Relaxed structures from a DFT study of interstitial H near the interface of monoclinic HfO2(001) on amorphous SiO2

They can include metastable forms and reference structures, such as a clean host or a free molecule. Learned potentials proposed many of the starting structures, and made any amorphous part.

A periodic cell (HHf100O356Si78, charge -1), relaxed in HSE06:
535
Lattice="11.5873 11.5557 0 -11.3424 11.5557 0 0 0 26.6217" pbc="T T T"
O 0.645 15.651 0.046
O -0.966 1.837 0.119
O 0.53 4.093 0.068
O 2.869 8.645 0.091
O 7.927 8.838 0.131
O -3.522 8.857 0.109
O -8.014 11.333 0.094
O 3.436 11.333 0.066
O -0.857 13.405 0.094
O 2.991 20.212 0.089
O 1.16 6.749 0.191
O 1.294 18.302 0.208
O -5.189 15.72 0.319
O 6.284 15.723 0.307
O 0.577 9.335 0.433
O -1.823 5.305 0.533
O -8.57 13.863 0.515
O 2.898 13.87 0.504
O -1.71 16.865 0.526
O 0.702 20.874 0.519
O -3.902 11.841 0.606
O 7.557 11.812 0.646
O -6.006 7.041 0.747
Hf -5.784 11.415 0.684
Hf 5.657 11.405 0.724
O 5.429 7.034 0.797
Hf 3.676 18.357 0.944
Hf 3.52 6.792 0.988
Hf -1.453 9.034 0.966
Hf -1.361 20.577 0.986
Hf 0.782 2.25 1.238
Hf -3.701 4.501 1.249
Hf 0.899 13.806 1.21
Hf -3.593 16.063 1.263
Hf -2.236 12.368 1.399
Hf 9.231 12.35 1.41
Hf -6.617 14.76 1.408
Hf 4.854 14.766 1.39
Hf 2.385 10.114 1.534
Hf 0.153 5.618 1.605
Hf -9.065 10.11 1.556
Hf 0.249 17.153 1.587
Hf -4.634 8.003 1.68
Hf 6.788 8.014 1.726
O 1.308 11.893 1.75
O 3.622 4.906 1.774
O -10.147 11.882 1.785
O -3.035 14.261 1.821
O 8.439 14.254 1.81
O 3.743 16.478 1.753
O -5.605 9.743 1.889
O 5.834 9.748 1.928
O -0.842 7.364 1.99
O -0.716 18.917 2.008
O -1.373 10.72 2.379
O 10.123 10.7 2.4
O -5.877 13.012 2.367
O 5.604 13.029 2.366
O -3.718 6.178 2.464
O 1.033 15.342 2.536
O -3.602 17.737 2.478
O 0.914 3.796 2.555
O -8.18 8.364 2.563
O 3.29 8.4 2.564
O -0.639 1.757 2.748
O -2.843 8.679 2.72
O 8.616 8.673 2.729
O 3.855 11.019 2.733
O -0.527 13.313 2.726
O 1.725 6.322 2.807
O -7.608 10.968 2.782
O -5.041 15.583 2.837
O 6.43 15.59 2.825
O 1.797 17.835 2.821
O 1.08 9.709 3.115
O -1.118 5.137 3.244
O -7.809 14.414 3.236
O 3.675 14.427 3.222
O -1.016 16.677 3.226
O -3.213 12.126 3.281
O 8.27 12.127 3.29
O 1.37 21.298 3.271
O -5.577 7.589 3.485
O 5.871 7.587 3.526
Hf 0.331 11.56 3.618
Hf 2.62 4.65 3.713
Hf -1.951 6.99 3.714
Hf -6.627 9.355 3.744
Hf -11.134 11.56 3.658
Hf -4.2 13.858 3.699
Hf 7.273 13.863 3.689
Hf 2.747 16.184 3.691
Hf -1.853 18.528 3.716
Hf 4.746 9.367 3.796
Hf -7.376 12.619 4.031
Hf 4.105 12.623 4.026
Hf -2.796 10.313 4.091
Hf 8.651 10.306 4.103
Hf 1.891 19.492 4.13
Hf -0.6 3.363 4.162
Hf -5.138 5.698 4.175
Hf 1.825 8.061 4.17
Hf -0.482 14.912 4.153
Hf -5.034 17.257 4.196
O -9.407 12.336 4.418
O 2.056 12.359 4.377
O -2.604 3.051 4.508
O 4.339 5.337 4.51
O -0.232 7.605 4.548
H 2.769 9.783 4.53
O -4.807 10.033 4.457
O 6.661 10.024 4.471
O -2.48 14.595 4.509
O 4.449 16.954 4.475
O -0.112 19.113 4.568
O 10.551 10.549 5.049
O -0.91 10.559 5.035
O -5.484 12.865 5.036
O 6.002 12.915 5.036
O 1.308 3.622 5.108
O -3.237 5.94 5.12
O 1.432 15.2 5.092
O -3.109 17.48 5.121
O 3.811 8.074 5.242
O -7.82 8.252 5.155
O -0.309 1.465 5.34
O -0.191 13.032 5.325
O 2.072 6.044 5.415
O -2.524 8.389 5.372
O -7.084 10.717 5.351
O 4.478 10.802 5.385
O -4.723 15.31 5.394
O 6.736 15.36 5.388
O 2.194 17.634 5.412
O -2.383 19.935 5.381
O -3.179 11.303 5.92
O 8.303 11.314 5.921
O -7.744 13.59 5.91
O 3.717 13.613 5.893
O 1.49 20.526 5.92
O -0.96 4.372 5.966
O -5.506 6.604 6.046
O 1.363 8.815 6.039
O -0.838 15.937 5.957
O 5.992 6.519 6.101
Hf 1.599 1.735 6.286
Hf -2.975 4.058 6.347
Hf -0.624 8.594 6.347
Hf 6.322 10.948 6.314
Hf -5.177 10.961 6.29
Hf 1.718 13.291 6.26
Hf -2.855 15.607 6.347
Hf -0.486 20.174 6.342
Hf 3.933 6.341 6.402
Hf 4.056 17.914 6.37
Hf 3.122 9.656 6.636
Hf -8.354 9.653 6.744
Hf -1.426 11.971 6.7
Hf 10.042 11.974 6.714
Hf -6.02 14.297 6.726
Hf 5.449 14.307 6.706
Hf 0.787 5.057 6.785
Hf -3.762 7.347 6.788
Hf 0.9 16.618 6.784
Hf -3.633 18.888 6.8
O -9.324 11.44 7.05
O 2.115 11.423 6.978
O -4.744 9.124 7.105
O 6.734 9.107 7.115
O -2.363 13.787 7.134
O 9.102 13.791 7.137
O 4.495 16.091 7.136
O 4.376 4.497 7.172
O -0.195 6.813 7.223
O -0.02 18.408 7.238
O -0.585 10.268 7.632
O -0.459 21.83 7.648
O 1.656 3.343 7.722
O -5.126 12.596 7.663
O 6.341 12.61 7.66
O 1.778 14.906 7.703
O -2.897 5.651 7.775
O 4.012 7.942 7.799
O -7.46 7.956 7.765
O -2.757 17.2 7.78
O -6.676 10.513 7.934
O 4.798 10.509 7.927
O 0.238 12.839 7.933
O 0.11 1.281 7.955
O 2.447 5.903 8.047
O -2.111 8.186 8.034
O -4.311 15.171 8
O 7.148 15.176 7.992
O 2.577 17.469 8.037
O -1.975 19.74 8.042
O 2.059 9.321 8.496
O -2.507 11.63 8.512
O 8.951 11.63 8.518
O 4.411 13.984 8.527
O 2.133 20.847 8.508
O -0.304 4.694 8.632
O -7.061 13.964 8.552
O -0.179 16.256 8.618
O -4.8 7.029 8.679
O 6.685 7.031 8.702
Hf 1.11 11.091 8.842
Hf -5.791 8.801 8.937
Hf 5.66 8.798 8.934
Hf -10.372 11.102 8.878
Hf -3.423 13.419 8.898
Hf 8.038 13.423 8.897
Hf 3.329 4.193 8.979
Hf 3.452 15.755 8.961
Hf -1.228 6.497 9.064
Hf -1.104 18.058 9.068
Hf -2.079 9.829 9.348
Hf -6.633 12.139 9.291
Hf 4.835 12.142 9.267
Hf 0.164 2.884 9.378
Hf -4.362 5.2 9.431
Hf 2.506 7.57 9.429
Hf 9.377 9.825 9.358
Hf 0.29 14.436 9.361
Hf -4.237 16.754 9.439
Hf 2.617 19.102 9.45
O 2.834 11.832 9.633
O -4.066 9.53 9.729
O 7.395 9.533 9.733
O -8.629 11.792 9.679
O -1.823 2.426 9.878
O 0.533 7.119 9.894
O -1.697 13.985 9.868
O -6.24 16.437 9.871
O 5.221 16.444 9.858
O 0.656 18.65 9.927
O -0.199 10.13 10.185
O -0.086 21.677 10.206
O 2.023 3.162 10.316
O -4.748 12.39 10.257
O 6.717 12.39 10.252
O 2.147 14.733 10.296
O -2.502 5.369 10.401
O -7.038 7.731 10.389
O 4.432 7.73 10.407
O -2.375 16.926 10.405
O -6.318 10.218 10.517
O 5.139 10.224 10.51
O 0.596 12.542 10.535
O -3.996 14.836 10.535
O 7.462 14.841 10.527
O 0.471 0.978 10.552
O 2.837 5.585 10.639
O 2.959 17.15 10.632
O -1.766 7.901 10.732
O -1.645 19.458 10.738
O 2.115 8.828 11.099
O -2.486 10.944 11.132
O 8.973 10.941 11.143
O -7.018 13.161 11.078
O 4.447 13.172 11.056
O 2.237 20.384 11.108
O -0.083 15.417 11.25
O -0.208 3.861 11.261
O -4.747 6.116 11.515
Hf -9.016 12.752 11.529
Hf 2.451 12.764 11.502
O -4.624 17.663 11.527
Hf -2.245 3.62 11.584
Hf 4.71 5.919 11.625
Hf -4.393 10.448 11.6
Hf 7.063 10.446 11.599
Hf -2.117 15.172 11.583
Hf 4.836 17.473 11.618
Hf 0.124 8.241 11.693
Hf 0.24 19.799 11.71
Hf -0.697 11.527 11.814
Hf 10.757 11.523 11.831
Hf -5.206 13.747 11.794
Hf 6.254 13.746 11.784
Hf -7.609 9.458 11.897
Hf 3.854 9.456 11.893
Hf 1.562 4.579 12.031
Hf 1.678 16.141 12.021
O 3.02 11.135 12.322
Hf -3.045 7.022 12.378
O 7.525 8.748 12.379
O -3.928 8.751 12.377
O -8.435 11.131 12.36
Hf -2.929 18.576 12.381
O -6.33 15.4 12.495
O 5.136 15.408 12.482
O 1.463 6.863 12.563
O 1.588 18.421 12.572
O -0.431 9.831 12.693
O -0.32 21.385 12.715
O -1.701 13.195 12.793
O 9.76 13.191 12.803
O 2.667 14.441 12.834
O 2.546 2.877 12.853
O -4.132 12.217 12.879
O 7.323 12.219 12.878
O -7.458 7.702 13
O 3.999 7.709 13.009
O -3.723 14.616 13.044
O 7.739 14.618 13.034
O -2.111 4.933 13.089
O -6 10.495 13.088
O 5.452 10.501 13.086
O 0.815 12.205 13.145
O -1.987 16.486 13.088
O -0.977 7.062 13.176
O -10.65 12.198 13.155
O -0.854 18.615 13.181
O 3.288 5.385 13.272
O 3.414 16.937 13.266
Si -7.34 14.648 13.544
Si 4.12 14.66 13.53
Si 2.711 6.875 13.585
O -6.559 13.143 13.609
Si -3.087 13.249 13.642
O 4.903 13.154 13.591
Si 8.368 13.252 13.64
Si 2.842 18.428 13.586
O 0.48 4.773 13.656
O 0.602 16.326 13.65
Si -0.873 5.574 13.934
Si -0.751 17.125 13.934
Si -6.304 11.595 14.235
Si 5.15 11.608 14.226
O 1.6 9.817 14.265
O 1.727 21.365 14.272
O -3.392 6.919 14.364
O -3.267 18.471 14.367
Si -10.637 11.268 14.464
Si 0.817 11.273 14.453
O -0.692 11.01 15.04
O 4.015 15.066 15.045
O 2.287 7.396 15.061
O -7.532 11.036 15.083
O 10.791 11.007 15.068
O 3.909 11.072 15.067
O -7.445 15.067 15.056
O 2.428 18.948 15.065
O -3.14 13.226 15.267
O 8.312 13.233 15.264
O -5.202 11.796 15.387
O 6.248 11.804 15.383
O -1.053 5.372 15.536
Si 1.611 8.794 15.532
O -0.928 16.917 15.536
Si 1.739 20.34 15.537
O -2.501 9.096 15.563
O 8.97 9.094 15.56
O -9.825 11.948 15.713
O 1.613 11.948 15.718
Si -3.239 7.65 15.77
Si -3.109 19.202 15.773
O 0.068 8.652 15.967
Si -1.117 9.772 16.004
O 0.195 20.188 15.964
Si -0.985 21.313 16.013
Si -4.449 12.935 16.228
Si 7.004 12.94 16.227
Si -8.564 11.111 16.302
Si 2.887 11.123 16.295
O 6.781 7.848 16.429
O -4.694 7.856 16.421
O -5.338 14.29 16.433
O 6.113 14.293 16.436
Si -6.732 15.131 16.486
Si 4.719 15.134 16.48
O -9.009 9.584 16.681
O 2.462 9.589 16.67
O 4.778 5.15 16.785
O 4.881 16.709 16.776
O -2.44 6.873 16.979
O -2.302 18.431 16.98
Si -1.211 5.836 17.071
Si -1.08 17.385 17.071
O -1.24 10.345 17.493
O 10.231 10.303 17.511
O -7.805 14.514 17.511
O 3.641 14.518 17.501
O 0.148 6.558 17.571
O 4.577 7.704 17.649
O -7.94 11.868 17.572
O 3.512 11.873 17.567
O 0.286 18.095 17.567
O -6.888 7.702 17.661
O -4.138 12.33 17.694
O 7.324 12.333 17.688
Si -5.381 8.313 17.789
Si 6.084 8.313 17.789
Si 4.198 6.147 17.926
O -5.153 9.9 17.884
O 6.319 9.899 17.877
Si 4.325 17.699 17.934
O 2.618 5.995 18.112
O -1.446 4.673 18.219
O -1.324 16.225 18.22
O 2.749 17.547 18.152
Si -8.268 13.241 18.369
Si 3.188 13.247 18.367
O 1.5 1.716 18.693
Si -4.434 11.085 18.716
Si 7.031 11.087 18.71
O 1.616 13.276 18.7
Si 1.201 6.367 18.769
Si 1.321 17.918 18.784
Si -1.403 10.593 19.063
Si 10.062 10.589 19.073
O -4.807 7.693 19.186
O 6.642 7.697 19.195
O 4.96 5.668 19.264
O 5.113 17.209 19.253
O -2.998 10.692 19.371
O 8.467 10.702 19.372
O -0.606 11.937 19.449
O 10.864 11.937 19.432
O 1.334 7.717 19.624
O 1.435 19.274 19.632
Si -0.752 4.38 19.687
O 0.655 5.181 19.721
O -7.373 13.281 19.694
O 4.096 13.289 19.685
Si -0.64 15.935 19.694
O 0.767 16.737 19.736
Si 0.386 1.47 19.845
O -0.711 9.387 19.897
O -5.51 11.4 19.876
O 5.951 11.4 19.865
Si 0.503 13.028 19.853
O -0.598 20.953 19.936
O -0.443 2.835 19.995
O -0.329 14.392 20.005
Si -5.319 6.433 20.056
Si 6.124 6.438 20.064
O -4.079 5.457 20.327
O -3.98 17.012 20.326
O 1.821 10.13 20.443
Si 0.729 8.923 20.484
O -9.644 10.121 20.459
Si 0.845 20.476 20.505
Si -6.525 12.348 20.69
Si 4.942 12.352 20.681
O -1.67 4.863 20.931
O -1.567 16.422 20.928
O -10.158 12.553 21.193
O 1.307 12.556 21.199
O -6.004 6.831 21.478
O 5.446 6.833 21.489
O 3.803 11.55 21.543
O -5.519 13.288 21.517
O 5.952 13.284 21.511
Si -3.135 5.016 21.561
Si -9.268 11.236 21.586
Si 2.2 11.238 21.578
O -7.664 11.546 21.555
Si -3.031 16.58 21.559
O 0.54 8.489 22.035
O -6.133 15.766 22
O 5.351 15.763 21.988
O 7.871 15.152 22.149
O 0.668 20.038 22.057
O -3.608 15.163 22.156
Si -5.109 14.57 22.384
Si 6.368 14.565 22.378
Si 5.021 5.715 22.58
Si 5.155 17.267 22.567
O -3.169 6.193 22.695
O -3.062 17.766 22.684
O -9.757 10.612 23.02
O 1.724 10.603 23.009
O 3.534 5.849 23.129
O 3.662 17.391 23.102
Si 0.752 9.331 23.398
Si 0.857 20.897 23.414
O -5.464 5.851 23.851
O -5.293 14.036 23.908
O 6.18 14.038 23.904
O -5.344 17.405 23.858
O -0.581 21.382 23.943
Si -4.067 6.612 23.997
O -0.674 9.819 23.954
Si -3.954 18.18 23.994
O -4.342 8.174 24.259
O 7.106 8.181 24.27
O -1.208 12.261 24.318
O 10.244 12.261 24.347
O -0.226 2.983 24.434
O 1.704 4.68 24.373
O -0.122 14.555 24.409
O 1.827 16.234 24.356
O -3.178 10.41 24.48
O 8.266 10.414 24.514
Si 3.209 5.185 24.581
O 1.355 8.391 24.563
O -7.819 12.997 24.595
O 3.651 13.006 24.581
Si 3.335 16.737 24.558
O 1.443 19.978 24.602
O -0.759 5.496 24.765
Si -1.654 10.772 24.795
Si 9.794 10.769 24.81
O -0.633 17.071 24.758
Si -6.543 13.996 24.911
Si 4.928 13.997 24.906
O -7.204 15.455 24.927
O 4.266 15.458 24.923
Si 0.33 4.359 25.082
Si 0.447 15.924 25.061
Si -0.373 1.61 25.223
Si -0.258 13.181 25.199
O -3.319 6.023 25.308
Si -4.184 9.424 25.296
Si 7.262 9.419 25.325
O -3.194 17.589 25.297
O 3.438 6.214 25.742
O -5.515 10.209 25.712
O 5.932 10.2 25.749
O -10.215 12.623 25.675
O 1.247 12.656 25.658
O 3.561 17.784 25.704
Si -1.779 6.214 25.786
Si -1.66 17.779 25.779
O -1.339 7.726 25.999
Si -8.583 12.659 25.987
Si 2.882 12.668 25.971
O -1.207 19.286 26.011
Si 1.383 8.22 26.166
Si 1.49 19.784 26.201
O -1.505 10.781 26.409
O 9.963 10.764 26.424
O -6.142 13.397 26.378
O 5.324 13.397 26.376
